Relaxed structures from a DFT study of As on Si's site next to interstitial Cl in Si (Fd-3m)

They can include metastable forms and reference structures, such as a clean host or a free molecule. Learned potentials proposed many of the starting structures, and made any amorphous part.

A periodic cell (AsClSi255), relaxed in r2SCAN:
257
Lattice="-10.8885 10.8885 10.8885 10.8885 -10.8885 10.8885 10.8885 10.8885 -10.8885" pbc="T T T"
Si 9.52 9.536 -9.515
Si 10.902 8.216 -8.146
Si 9.541 6.821 -6.807
Si 9.478 12.275 -6.776
Si 12.035 9.609 -6.591
Si 10.893 5.451 -5.449
Si 8.157 8.163 -5.437
Si 8.13 13.632 -5.427
Si 10.716 10.942 -5.272
Si 9.531 4.088 -4.087
Si 14.975 4.093 -4.094
Si 6.799 6.799 -4.08
Si 12.251 6.821 -4.097
Si 6.788 12.239 -4.078
Si 9.425 9.514 -3.981
Si 5.443 2.709 -2.709
Si 10.895 2.731 -2.724
Si 16.334 2.727 -2.729
Si 2.724 5.436 -2.716
Si 8.165 5.44 -2.721
Si 13.612 5.455 -2.733
Si 5.438 8.163 -2.718
Si 10.881 8.163 -2.713
Si 8.101 10.892 -2.657
Si 5.434 13.595 -2.73
Si 4.112 17.551 -1.509
Si 14.974 1.366 -1.366
Si 1.363 4.073 -1.355
Si 6.802 4.078 -1.358
Si 12.254 4.093 -1.369
Si 4.08 6.801 -1.36
Si 9.524 6.799 -1.355
Si 12.247 9.522 -1.357
Si 4.074 12.246 -1.359
Si 6.822 14.936 -1.378
Si 6.764 9.521 -1.32
Si 9.522 12.239 -1.344
Si 2.755 18.889 -0.169
Si 0.017 -0.004 0.033
Si 2.721 2.72 0.025
Si 8.154 2.709 0.001
Si 13.61 2.726 -0.007
Si 5.444 5.445 0
Si 10.885 5.438 0.001
Si 2.72 8.166 -0.003
Si 8.162 8.164 0.006
Si 13.611 8.162 0
Si 5.421 10.891 0.023
Si 10.892 10.88 0.007
Si 2.718 13.611 -0.003
Si 8.174 13.595 0.01
Si 5.473 16.291 -0.029
Si 0.017 16.354 0.009
Si 4.095 14.965 1.349
Si 14.975 -1.362 1.36
Si 6.792 1.341 1.371
Si 12.251 1.362 1.354
Si 17.691 1.363 1.356
Si 1.235 1.497 1.392
Si 4.078 4.095 1.366
Si 9.521 4.072 1.357
Si 14.969 4.085 1.355
Si 1.359 6.807 1.356
Si 6.804 6.801 1.364
Si 12.246 6.802 1.359
Si 4.074 9.524 1.37
Si 9.526 9.523 1.365
Si 6.803 12.246 1.37
Si 1.359 12.251 1.358
Si -1.351 14.982 1.357
Si 1.393 17.725 1.368
Cl 3.235 -1.118 2.203
Si 10.891 -2.726 2.726
Si 8.178 -0.01 2.71
Si 13.607 -0.011 2.709
Si 19.043 0.007 2.731
Si 5.419 2.72 2.723
Si 10.886 2.718 2.717
Si 16.327 2.719 2.713
Si 8.16 5.436 2.72
Si 13.607 5.442 2.718
Si 2.716 5.454 2.728
Si 0.004 8.171 2.713
Si 5.447 8.166 2.725
Si 10.887 8.162 2.723
Si -2.719 10.893 2.718
Si 2.726 10.893 2.718
Si 8.168 10.885 2.727
Si 0.003 13.617 2.719
Si 5.447 13.611 2.726
Si -2.712 16.344 2.721
Si 2.733 16.331 2.711
Si -0.102 2.82 2.759
Si 2.273 0.424 3.171
Si 6.787 -1.361 4.044
Si 4.076 -4.052 4.051
Si 14.973 -4.087 4.087
Si 12.25 -1.364 4.084
Si 17.689 -1.367 4.085
Si 14.971 1.339 4.06
Si 9.527 1.356 4.078
Si 1.341 4.12 4.103
Si 6.799 4.073 4.081
Si 12.246 4.079 4.077
Si 17.675 4.091 4.074
Si -1.363 6.817 4.072
Si 4.088 6.807 4.086
Si 9.522 6.799 4.078
Si 14.964 6.807 4.077
Si 1.378 9.528 4.066
Si 6.809 9.525 4.089
Si 12.249 9.524 4.083
Si -1.357 12.255 4.078
Si 4.086 12.251 4.085
Si -4.075 14.981 4.078
Si 1.367 14.978 4.077
Si 4.053 1.496 4.208
Si 5.435 -5.423 5.426
Si 2.702 -2.672 5.43
Si 8.15 -2.721 5.425
Si 13.61 -2.727 5.446
Si 5.412 -0.004 5.427
Si 10.885 -0.004 5.442
Si 16.326 -0.009 5.44
Si 8.164 2.716 5.439
Si 13.604 2.685 5.407
Si 5.445 5.445 5.449
Si 10.881 5.442 5.437
Si 16.321 5.439 5.43
Si -2.711 8.174 5.427
Si 2.731 8.171 5.441
Si 8.173 8.165 5.449
Si 13.607 8.163 5.441
Si -5.438 10.892 5.441
Si 0.031 10.895 5.413
Si 5.45 10.89 5.447
Si 10.89 10.884 5.448
Si -2.72 13.62 5.438
Si 2.725 13.617 5.441
Si -5.446 16.326 5.448
Si 10.896 -5.447 5.451
Si 2.685 2.819 5.545
Si -0.014 5.47 5.458
Si 8.166 13.606 5.451
Si 14.972 4.025 6.748
Si 9.53 -6.809 6.808
Si 6.8 -4.079 6.797
Si 12.254 -4.089 6.811
Si 4.071 -1.353 6.813
Si 9.519 -1.367 6.793
Si 14.967 -1.365 6.806
Si 6.795 1.352 6.787
Si 12.245 1.357 6.802
Si -1.366 4.088 6.81
Si 9.525 4.08 6.802
Si -4.067 6.794 6.77
Si 1.373 6.817 6.807
Si 6.81 6.806 6.807
Si 12.246 6.797 6.797
Si -6.791 9.516 6.792
Si -1.31 9.527 6.754
Si 4.089 9.53 6.806
Si 9.54 9.521 6.814
Si 6.813 12.245 6.813
Si -4.074 12.255 6.797
Si 1.366 12.255 6.801
Si -6.802 14.961 6.812
Si 1.332 1.386 6.855
Si 4.086 4.139 6.865
Si 13.593 5.35 8.075
Si -5.416 8.146 8.124
Si -2.639 10.905 8.083
Si 8.164 -5.442 8.16
Si 5.441 -2.719 8.162
Si 10.884 -2.724 8.16
Si 2.713 0.007 8.178
Si 8.159 -0.004 8.155
Si 13.606 -0.003 8.165
Si -0.017 2.743 8.203
Si 5.447 2.721 8.166
Si 10.881 2.717 8.166
Si -2.721 5.445 8.165
Si 8.173 5.446 8.168
Si 2.721 5.48 8.204
Si 0.017 8.174 8.155
Si 5.449 8.169 8.168
Si 10.908 8.167 8.183
Si -8.155 10.878 8.155
Si 2.727 10.893 8.163
Si 8.177 10.885 8.174
Si -3.965 9.518 9.409
Si 9.545 -9.536 9.538
Si 6.806 -6.805 9.522
Si 4.084 -4.082 9.522
Si 9.525 -4.082 9.522
Si 6.804 -1.36 9.522
Si 12.244 -1.363 9.523
Si 4.088 1.363 9.53
Si 9.519 1.356 9.52
Si 1.37 4.091 9.546
Si 6.811 4.083 9.526
Si 12.243 4.078 9.524
Si -1.326 6.794 9.511
Si 4.09 6.827 9.548
Si 9.536 6.81 9.533
Si -9.488 9.528 9.546
Si 1.367 9.534 9.525
Si 6.811 9.529 9.529
Si -6.815 12.229 9.541
Si -1.353 12.255 9.518
Si -5.309 10.893 10.753
Si 8.167 -8.167 10.886
Si 5.443 -5.443 10.884
Si 10.884 -5.443 10.887
Si 8.165 -2.719 10.884
Si 5.448 0.001 10.888
Si 10.886 0.001 10.883
Si 2.731 2.719 10.894
Si 8.173 2.727 10.887
Si 0.014 5.439 10.9
Si 5.449 5.445 10.889
Si -2.68 8.146 10.86
Si 2.722 8.176 10.897
Si 8.17 8.17 10.891
Si 0.003 10.892 10.882
Si 5.444 10.889 10.884
As -5.905 8.669 11.349
Si 9.467 -6.749 12.247
Si 6.784 -4.062 12.243
Si 4.084 -1.361 12.246
Si 9.527 -1.358 12.244
Si 6.81 1.366 12.247
Si -1.304 4.026 12.25
Si -3.936 6.663 12.221
Si 6.81 6.807 12.249
Si -1.347 9.516 12.235
Si 1.384 1.339 12.25
Si 4.089 4.084 12.252
Si 1.367 6.807 12.257
Si 8.129 -5.408 13.612
Si 5.435 -2.712 13.611
Si 2.735 -0.011 13.614
Si 0.038 2.685 13.617
Si 5.451 2.726 13.611
Si -2.631 5.351 13.628
Si 2.726 5.442 13.614
Si -5.276 8.002 13.577
Si 5.444 8.162 13.61
Si 6.808 -1.355 14.966
Si -1.358 1.357 14.976
Si 4.09 1.362 14.97
Si -4.079 4.078 14.978
Si 1.368 4.079 14.975
Si -1.352 6.797 14.975
Si 2.727 2.718 16.335
Si 1.366 1.356 17.694
Si 0.005 2.716 19.057
